Relaxed structures from a DFT study of interstitial O at the 1/2⟨111⟩ screw dislocation in W (Im-3m)

They can include metastable forms and reference structures, such as a clean host or a free molecule. Learned potentials proposed many of the starting structures, and made any amorphous part.

The defect in the dipole's cell (OW693), relaxed in PBEsol with the first 492 atoms held:
694
Lattice="27.0911 -24.573 1.3645 27.0911 24.573 -1.3645 0 0 8.1959" pbc="T T T"
W 27.739 21.22 -1.048
W 14.846 12.286 -0.56
W 38.057 12.286 -0.622
W 18.725 10.058 -0.394
W 18.725 14.513 -0.394
W 34.188 14.516 -0.444
W 18.73 5.598 -0.292
W 22.596 7.825 -0.271
W 30.321 7.82 -0.297
W 26.46 10.053 -0.285
W 22.595 12.285 -0.315
W 30.324 12.285 -0.341
W 26.46 14.517 -0.285
W 22.596 16.746 -0.27
W 30.321 16.75 -0.297
W 26.457 5.587 -0.202
W 26.457 18.983 -0.201
W 30.312 21.222 -0.164
W 18.73 1.13 -0.056
W 9.648 3.382 -0.082
W 22.593 3.359 -0.137
W 26.447 1.117 -0.048
W 26.448 23.455 -0.047
W 9.663 7.834 0.073
W 18.719 -3.354 0.215
W 14.889 -1.138 0.218
W 13.558 5.616 0.33
W 13.552 10.061 0.293
W 4.501 -1.111 0.377
W 36.767 14.515 0.355
W 14.84 -5.6 0.491
W 8.349 1.134 0.536
W 17.436 7.83 0.506
W 17.432 12.285 0.46
W 32.9 12.285 0.502
W 32.897 16.749 0.546
W 38.052 -10.062 0.614
W 4.494 3.365 0.618
W 21.306 10.056 0.584
W 29.036 10.053 0.603
W 25.172 12.285 0.616
W 21.306 14.514 0.584
W 29.035 14.518 0.603
W 13.577 1.143 0.677
W 17.444 3.369 0.681
W 21.307 5.595 0.679
W 29.031 5.586 0.688
W 25.172 7.822 0.658
W 25.172 16.748 0.659
W 29.031 18.985 0.689
W 10.966 -7.831 0.756
W 10.956 -3.378 0.835
W 25.167 3.355 0.781
W 25.166 21.217 0.783
W 21.302 1.125 0.865
W 29.02 1.113 0.852
W 8.365 5.604 0.854
W 7.092 -5.594 1.009
W 29.011 -3.359 1.044
W 17.446 -1.116 1.026
W 25.157 -1.118 0.955
W 25.147 -18.984 1.107
W 25.147 -5.588 1.108
W 21.292 -3.351 1.072
W 12.257 3.415 1.137
W 12.257 7.837 1.137
W 32.874 -18.973 1.198
W 29.008 -16.746 1.177
W 25.144 -14.517 1.191
W 21.28 -12.286 1.248
W 29.009 -12.286 1.222
W 25.144 -10.054 1.192
W 21.283 -7.821 1.204
W 29.009 -7.825 1.177
W 7.067 -1.116 1.246
W 32.879 -14.514 1.3
W 32.879 -10.059 1.301
W 17.422 -5.593 1.263
W 16.141 10.059 1.327
W 35.477 12.286 1.317
W 16.141 14.512 1.328
W 17.416 -10.056 1.35
W 13.556 -3.378 1.437
W 3.211 1.126 1.408
W 16.149 5.603 1.419
W 35.476 16.746 1.351
W 36.758 -12.287 1.467
W 13.547 -7.831 1.515
W 20.017 7.828 1.501
W 23.884 10.054 1.53
W 31.611 10.053 1.461
W 20.015 12.285 1.454
W 27.748 12.285 1.518
W 23.884 14.516 1.531
W 31.611 14.518 1.461
W 20.017 16.743 1.502
W 10.935 1.141 1.594
W 7.069 3.37 1.591
W 23.882 5.591 1.617
W 27.747 7.82 1.56
W 27.747 16.75 1.561
W 23.882 18.98 1.618
W 31.605 18.983 1.552
W 40.643 -10.062 1.658
W 16.163 1.133 1.737
W 20.019 3.365 1.655
W 27.739 3.351 1.683
W 27.739 21.22 1.684
W 9.673 -5.6 1.781
W 23.876 1.121 1.778
W 27.728 -23.452 1.859
W 20.012 -1.111 1.896
W 27.729 -1.121 1.861
W 10.956 5.617 1.943
W 27.721 -18.98 2.021
W 27.722 -5.591 2.021
W 23.865 -3.352 1.955
W 23.857 -16.751 2.078
W 31.587 -16.744 2.137
W 27.72 -14.516 2.108
W 23.856 -12.286 2.12
W 27.72 -10.055 2.108
W 23.857 -7.821 2.079
W 31.587 -7.828 2.138
W 19.999 -5.588 2.088
W 5.793 -3.355 2.058
W 16.145 -3.365 2.138
W 9.624 -1.138 2.056
W 38.057 12.286 2.11
W 31.589 -12.286 2.185
W 19.993 -10.054 2.177
W 1.929 -1.114 2.218
W 14.85 7.834 2.201
W 14.846 12.286 2.172
W 35.463 -14.513 2.311
W 16.127 -12.286 2.321
W 35.463 -10.06 2.311
W 16.128 -7.826 2.288
W 5.783 1.13 2.329
W 52.247 1.117 2.321
W 18.725 10.058 2.338
W 18.725 14.513 2.338
W 34.188 14.516 2.288
W 14.865 3.382 2.354
W 18.73 5.598 2.44
W 30.321 7.82 2.435
W 26.46 10.053 2.447
W 22.595 12.285 2.417
W 30.324 12.285 2.391
W 26.46 14.517 2.447
W 30.321 16.75 2.435
W 39.348 -12.287 2.501
W 12.256 -10.059 2.502
W 12.257 -5.603 2.502
W 12.258 -1.144 2.499
W 26.457 5.587 2.53
W 22.596 7.825 2.461
W 22.596 16.746 2.462
W 26.457 18.983 2.531
W 9.648 3.382 2.65
W 22.593 3.359 2.595
W 30.312 21.222 2.568
W 18.73 1.13 2.676
W 26.447 1.117 2.684
W 26.448 23.455 2.685
W 22.584 -1.114 2.787
W 9.663 7.834 2.805
W 26.437 -21.217 2.856
W 8.368 -3.366 2.867
W 18.719 -3.354 2.947
W 26.438 -3.355 2.857
W 30.297 -18.976 2.959
W 26.432 -16.749 2.979
W 22.568 -14.518 3.035
W 26.432 -12.285 3.023
W 22.568 -10.053 3.035
W 26.432 -7.823 2.98
W 22.573 -5.587 2.95
W 30.297 -5.596 2.959
W 14.889 -1.138 2.95
W 13.552 10.061 3.025
W 34.168 -16.743 3.132
W 30.298 -14.515 3.054
W 18.704 -12.286 3.137
W 30.298 -10.057 3.055
W 18.707 -7.823 3.093
W 34.168 -7.831 3.133
W 4.501 -1.111 3.109
W 13.558 5.616 3.062
W 36.767 14.515 3.087
W 34.172 -12.286 3.178
W 14.84 -5.6 3.223
W 17.436 7.83 3.238
W 17.432 12.285 3.192
W 32.9 12.285 3.234
W 38.052 -14.512 3.345
W 14.837 -10.058 3.283
W 38.052 -10.062 3.346
W 8.349 1.134 3.268
W 21.306 10.056 3.316
W 29.036 10.053 3.335
W 25.172 12.285 3.348
W 21.306 14.514 3.316
W 29.035 14.518 3.335
W 32.897 16.749 3.278
W 13.577 1.143 3.409
W 4.494 3.365 3.35
W 17.444 3.369 3.413
W 21.307 5.595 3.411
W 29.031 5.586 3.42
W 25.172 7.822 3.39
W 25.172 16.748 3.391
W 29.031 18.985 3.421
W 10.966 -7.831 3.488
W 25.167 3.355 3.513
W 25.166 21.217 3.515
W 10.956 -3.378 3.567
W 21.302 1.125 3.597
W 29.02 1.113 3.584
W 8.365 5.604 3.586
W 7.092 -5.594 3.741
W 25.157 -1.118 3.687
W 29.011 -21.213 3.774
W 25.147 -18.984 3.839
W 25.147 -5.588 3.84
W 21.292 -3.351 3.804
W 29.011 -3.359 3.776
W 17.446 -1.116 3.758
W 32.874 -18.973 3.93
W 29.008 -16.746 3.909
W 25.144 -14.517 3.923
W 25.144 -10.054 3.924
W 21.283 -7.821 3.936
W 29.009 -7.825 3.909
W 12.257 3.415 3.869
W 12.257 7.837 3.869
W 32.879 -14.514 4.032
W 21.28 -12.286 3.98
W 29.009 -12.286 3.954
W 32.879 -10.059 4.033
W 17.422 -5.593 3.995
W 7.067 -1.116 3.978
W 35.477 12.286 4.049
W 17.416 -10.056 4.082
W 3.211 1.126 4.14
W 16.141 10.059 4.059
W 16.141 14.512 4.06
W 35.476 16.746 4.083
W 36.758 -12.287 4.199
W 13.547 -7.831 4.247
W 13.556 -3.378 4.169
W 16.149 5.603 4.151
W 20.017 7.828 4.233
W 31.611 10.053 4.193
W 20.015 12.285 4.186
W 31.611 14.518 4.193
W 20.017 16.743 4.234
W 10.935 1.141 4.326
W 7.069 3.37 4.323
W 23.882 5.591 4.349
W 27.747 7.82 4.292
W 23.884 10.054 4.262
W 27.748 12.285 4.25
W 23.884 14.516 4.263
W 27.747 16.75 4.293
W 31.605 18.983 4.283
W 40.643 -10.062 4.39
W 20.019 3.365 4.387
W 27.739 3.351 4.415
W 23.882 18.98 4.35
W 27.739 21.22 4.416
W 9.673 -5.6 4.513
W 16.163 1.133 4.469
W 23.876 1.121 4.51
W 27.728 -23.452 4.591
W 20.012 -1.111 4.628
W 27.729 -1.121 4.593
W 23.865 -3.352 4.687
W 10.956 5.617 4.675
W 27.721 -18.98 4.753
W 23.857 -16.751 4.81
W 27.72 -14.516 4.84
W 27.72 -10.055 4.84
W 23.857 -7.821 4.811
W 19.999 -5.588 4.82
W 27.722 -5.591 4.753
W 5.793 -3.355 4.79
W 9.624 -1.138 4.788
W 38.057 12.286 4.842
W 31.587 -16.744 4.869
W 23.856 -12.286 4.852
W 31.589 -12.286 4.917
W 19.993 -10.054 4.909
W 31.587 -7.828 4.87
W 16.145 -3.365 4.87
W 14.85 7.834 4.933
W 14.846 12.286 4.904
W 35.463 -14.513 5.043
W 35.463 -10.06 5.043
W 16.128 -7.827 5.02
W 1.929 -1.114 4.95
W 34.188 14.516 5.02
W 16.127 -12.286 5.053
W 5.783 1.13 5.061
W 52.247 1.117 5.053
W 14.865 3.382 5.086
W 18.725 10.058 5.07
W 22.595 12.285 5.149
W 30.324 12.285 5.123
W 18.725 14.513 5.07
W 39.348 -12.287 5.233
W 12.256 -10.059 5.234
W 12.257 -5.603 5.234
W 12.258 -1.144 5.231
W 18.73 5.598 5.172
W 22.596 7.825 5.193
W 30.321 7.82 5.167
W 26.46 10.053 5.179
W 26.46 14.517 5.179
W 22.596 16.746 5.194
W 30.321 16.75 5.167
W 22.593 3.359 5.327
W 26.457 5.587 5.262
W 26.457 18.983 5.263
W 30.312 21.222 5.3
W 18.73 1.13 5.408
W 26.447 1.117 5.416
W 9.648 3.382 5.382
W 26.448 23.455 5.417
W 22.584 -1.114 5.519
W 9.663 7.834 5.537
W 26.437 -21.217 5.588
W 8.368 -3.366 5.599
W 26.438 -3.355 5.589
W 30.297 -18.976 5.691
W 26.432 -16.749 5.711
W 26.432 -7.823 5.712
W 22.573 -5.587 5.682
W 30.297 -5.596 5.691
W 18.719 -3.354 5.679
W 14.889 -1.138 5.682
W 22.568 -14.518 5.767
W 30.298 -14.515 5.786
W 26.432 -12.285 5.755
W 22.568 -10.053 5.767
W 30.298 -10.057 5.786
W 18.707 -7.823 5.825
W 4.501 -1.111 5.841
W 13.558 5.616 5.794
W 13.552 10.061 5.757
W 36.767 14.515 5.819
W 34.168 -16.743 5.864
W 18.704 -12.286 5.869
W 34.172 -12.286 5.91
W 34.168 -7.831 5.865
W 17.432 12.285 5.924
W 14.837 -10.058 6.015
W 14.84 -5.6 5.955
W 8.349 1.134 6
W 17.436 7.83 5.97
W 21.306 10.056 6.048
W 32.9 12.285 5.966
W 21.306 14.514 6.048
W 32.897 16.749 6.01
W 38.052 -14.512 6.077
W 38.052 -10.062 6.078
W 13.577 1.143 6.141
W 4.494 3.365 6.082
W 17.444 3.369 6.145
W 21.307 5.595 6.143
W 25.172 7.822 6.122
W 29.036 10.053 6.067
W 25.172 12.285 6.08
W 29.035 14.518 6.067
W 25.172 16.748 6.123
W 10.966 -7.831 6.22
W 25.167 3.355 6.245
W 29.031 5.586 6.152
W 29.031 18.985 6.153
W 25.166 21.217 6.247
W 10.956 -3.378 6.299
W 21.302 1.125 6.329
W 29.02 1.113 6.316
W 8.365 5.604 6.318
W 25.157 -1.118 6.419
W 29.011 -21.213 6.506
W 7.092 -5.594 6.473
W 21.292 -3.351 6.536
W 29.011 -3.359 6.508
W 17.446 -1.116 6.49
W 25.147 -18.984 6.571
W 29.008 -16.746 6.641
W 29.009 -7.825 6.641
W 25.147 -5.588 6.572
W 12.257 3.415 6.601
W 12.257 7.837 6.601
W 32.874 -18.973 6.662
W 25.144 -14.517 6.655
W 21.28 -12.286 6.712
W 29.009 -12.286 6.686
W 25.144 -10.054 6.655
W 21.283 -7.821 6.668
W 17.422 -5.593 6.727
W 7.067 -1.116 6.71
W 32.879 -14.514 6.764
W 17.416 -10.056 6.814
W 32.879 -10.059 6.765
W 16.141 10.059 6.791
W 35.477 12.286 6.781
W 16.141 14.512 6.792
W 35.476 16.746 6.815
W 36.758 -12.287 6.931
W 13.556 -3.378 6.901
W 3.211 1.126 6.872
W 16.149 5.603 6.883
W 31.611 10.053 6.925
W 20.015 12.285 6.918
W 31.611 14.518 6.926
W 13.547 -7.831 6.979
W 20.017 7.828 6.965
W 27.747 7.82 7.024
W 23.884 10.054 6.994
W 27.748 12.285 6.982
W 23.884 14.516 6.995
W 20.017 16.743 6.966
W 27.747 16.75 7.025
W 31.605 18.983 7.016
W 40.643 -10.062 7.122
W 10.935 1.141 7.058
W 7.069 3.37 7.055
W 20.019 3.365 7.119
W 27.739 3.351 7.147
W 23.882 5.591 7.081
W 23.882 18.98 7.082
W 9.673 -5.6 7.245
W 16.163 1.133 7.201
W 23.876 1.121 7.242
W 27.728 -23.452 7.323
W 27.729 -1.121 7.325
W 23.865 -3.352 7.419
W 20.012 -1.111 7.36
W 10.956 5.617 7.407
W 27.721 -18.98 7.485
W 23.857 -16.751 7.542
W 23.857 -7.821 7.543
W 27.722 -5.591 7.485
W 5.793 -3.355 7.522
W 9.624 -1.138 7.52
W 31.587 -16.744 7.601
W 27.72 -14.516 7.572
W 23.856 -12.286 7.584
W 31.589 -12.286 7.649
W 19.993 -10.054 7.641
W 27.72 -10.055 7.572
W 31.587 -7.828 7.602
W 19.999 -5.588 7.552
W 16.145 -3.365 7.602
W 1.929 -1.114 7.682
W 14.85 7.834 7.665
W 35.463 -14.513 7.775
W 16.127 -12.286 7.785
W 35.463 -10.06 7.775
W 16.128 -7.827 7.752
W 5.783 1.13 7.793
W 52.247 1.117 7.785
W 14.865 3.382 7.819
W 39.348 -12.287 7.966
W 12.256 -10.059 7.966
W 12.257 -5.603 7.966
W 12.258 -1.144 7.963
W 26.437 -21.217 8.32
W 8.368 -3.366 8.331
W 26.438 -3.355 8.321
W 22.584 -1.114 8.251
W 30.297 -18.976 8.423
W 26.432 -16.749 8.443
W 26.432 -7.823 8.444
W 22.573 -5.587 8.414
W 30.297 -5.596 8.423
W 22.568 -14.518 8.499
W 30.298 -14.515 8.518
W 26.432 -12.285 8.487
W 22.568 -10.053 8.499
W 30.298 -10.057 8.519
W 34.168 -16.743 8.596
W 18.704 -12.286 8.601
W 34.172 -12.286 8.642
W 18.707 -7.823 8.557
W 34.168 -7.831 8.597
W 14.837 -10.058 8.748
W 38.052 -14.512 8.809
W 29.011 -21.213 9.238
W 34.187 10.057 -0.437
W 30.308 3.351 -0.159
W 44.52 5.599 -0.114
O 40.644 1.439 0.075
W 40.631 3.437 0.114
W 34.16 -3.37 0.235
W 40.637 7.836 0.162
W 47.114 -3.37 0.272
W 38.045 -1.141 0.259
W 43.247 -1.138 0.311
W 50.969 -1.123 0.406
W 36.765 10.059 0.364
W 47.11 1.108 0.507
W 36.75 5.608 0.456
W 38.044 -5.619 0.576
W 32.894 7.825 0.555
W 36.686 1.135 0.733
W 32.874 3.354 0.708
W 43.276 3.389 0.748
W 47.094 5.591 0.714
W 21.309 18.974 0.674
W 41.94 -7.836 0.829
W 43.219 7.829 0.923
W 41.962 -3.394 0.959
W 32.872 -1.133 0.975
W 45.823 -5.603 1.06
W 39.347 10.061 1.146
W 21.285 -16.75 1.2
W 32.875 -5.599 1.202
W 49.686 -3.363 1.221
W 39.337 5.622 1.175
W 36.742 -3.375 1.292
W 45.827 -1.137 1.274
W 17.417 -14.515 1.351
W 36.753 -7.836 1.438
W 49.68 1.112 1.409
W 35.47 7.83 1.369
W 13.547 -12.285 1.531
W 39.181 1.182 1.489
W 35.437 3.368 1.539
W 42.026 1.16 1.555
W 45.825 3.357 1.563
W 31.601 5.589 1.56
W 40.648 -5.619 1.685
W 31.586 1.11 1.754
W 44.527 -7.833 1.864
W 40.657 -1.156 1.925
W 35.441 -1.136 1.925
W 41.931 5.607 1.865
W 41.928 10.059 1.923
W 23.868 -21.221 1.95
W 31.585 -3.366 1.989
W 44.54 -3.374 2.016
W 38.051 7.835 2.148
W 19.993 -14.517 2.176
W 35.457 -5.602 2.222
W 48.399 -1.13 2.214
W 44.563 1.109 2.349
W 38.01 3.392 2.289
W 34.187 10.057 2.295
W 48.389 3.351 2.426
W 34.173 5.595 2.397
W 39.346 -7.839 2.499
W 39.349 -3.407 2.491
W 34.148 1.114 2.634
W 30.308 3.351 2.573
W 44.515 5.596 2.62
W 43.241 -5.61 2.765
W 30.301 -1.127 2.778
W 22.576 -18.985 2.945
W 40.637 3.393 2.853
W 40.637 7.833 2.895
W 34.16 -3.371 2.966
W 47.115 -3.369 3.003
W 38.021 -1.143 2.996
W 43.261 -1.147 3.031
W 18.708 -16.748 3.089
W 50.969 -1.123 3.138
W 36.766 10.059 3.096
W 47.121 1.109 3.239
W 36.749 5.609 3.19
W 38.047 -5.616 3.306
W 32.894 7.825 3.287
W 32.876 3.353 3.442
W 47.093 5.59 3.447
W 21.309 18.974 3.406
W 36.686 1.133 3.477
W 43.25 3.371 3.482
W 41.94 -7.837 3.56
W 41.958 -3.389 3.684
W 32.872 -1.134 3.708
W 43.221 7.827 3.656
W 45.824 -5.604 3.792
W 21.284 -16.75 3.932
W 32.875 -5.599 3.933
W 39.341 5.607 3.909
W 39.347 10.061 3.878
W 36.743 -3.38 4.025
W 49.687 -3.362 3.954
W 45.836 -1.138 4.006
W 17.416 -14.515 4.082
W 39.283 1.137 4.121
W 49.679 1.112 4.144
W 35.472 7.829 4.102
W 36.754 -7.835 4.169
W 42.002 1.112 4.193
W 13.547 -12.286 4.262
W 35.444 3.366 4.27
W 45.82 3.352 4.292
W 31.601 5.589 4.291
W 40.648 -5.62 4.416
W 31.587 1.109 4.485
W 44.527 -7.834 4.596
W 40.67 -1.163 4.646
W 41.933 5.602 4.594
W 23.867 -21.221 4.682
W 31.584 -3.367 4.72
W 44.542 -3.382 4.744
W 35.435 -1.137 4.658
W 41.928 10.06 4.654
W 19.993 -14.517 4.908
W 48.398 -1.131 4.947
W 38.055 7.833 4.878
W 35.457 -5.603 4.953
W 38.026 3.381 5.013
W 34.187 10.058 5.027
W 44.572 1.101 5.062
W 34.174 5.595 5.13
W 39.346 -7.839 5.23
W 39.345 -3.412 5.218
W 48.388 3.35 5.158
W 30.308 3.35 5.305
W 34.143 1.113 5.368
W 44.514 5.591 5.354
W 43.243 -5.615 5.496
W 30.301 -1.127 5.511
W 40.657 3.37 5.553
W 40.637 7.832 5.626
W 22.575 -18.985 5.678
W 34.16 -3.371 5.699
W 47.115 -3.371 5.736
W 38.024 -1.154 5.735
W 18.709 -16.749 5.82
W 43.284 -1.159 5.755
W 36.766 10.058 5.828
W 50.97 -1.123 5.871
W 36.756 5.603 5.92
W 38.046 -5.617 6.038
W 47.112 1.108 5.974
W 32.895 7.824 6.019
W 21.309 18.974 6.138
W 36.695 1.133 6.198
W 43.24 3.347 6.208
W 32.876 3.354 6.173
W 47.092 5.589 6.178
W 41.941 -7.839 6.292
W 41.961 -3.406 6.411
W 32.871 -1.134 6.44
W 43.222 7.831 6.385
W 45.824 -5.604 6.525
W 39.344 5.604 6.635
W 39.347 10.061 6.609
W 21.284 -16.75 6.664
W 32.875 -5.599 6.665
W 49.687 -3.362 6.685
W 45.829 -1.138 6.742
W 17.416 -14.515 6.814
W 36.739 -3.383 6.753
W 42.055 1.034 6.83
W 39.279 1.12 6.771
W 35.473 7.829 6.833
W 36.753 -7.835 6.901
W 49.679 1.113 6.875
W 13.547 -12.285 6.995
W 35.439 3.366 6.998
W 45.819 3.351 7.02
W 31.601 5.589 7.024
W 40.648 -5.625 7.149
W 31.586 1.109 7.218
W 44.528 -7.834 7.329
W 40.677 -1.293 7.319
W 41.937 5.609 7.323
W 23.867 -21.22 7.415
W 35.445 -1.137 7.392
W 41.928 10.059 7.386
W 31.585 -3.367 7.452
W 44.539 -3.377 7.479
W 19.993 -14.518 7.64
W 38.055 7.833 7.608
W 35.456 -5.603 7.687
W 48.399 -1.13 7.679
W 37.998 3.393 7.749
W 44.542 1.11 7.814
W 48.386 3.35 7.891
W 34.174 5.595 7.861
W 39.346 -7.842 7.963
W 39.338 -3.432 7.96
W 34.144 1.113 8.097
W 43.241 -5.61 8.23
W 30.301 -1.128 8.243
W 22.574 -18.985 8.409
W 18.709 -16.748 8.552
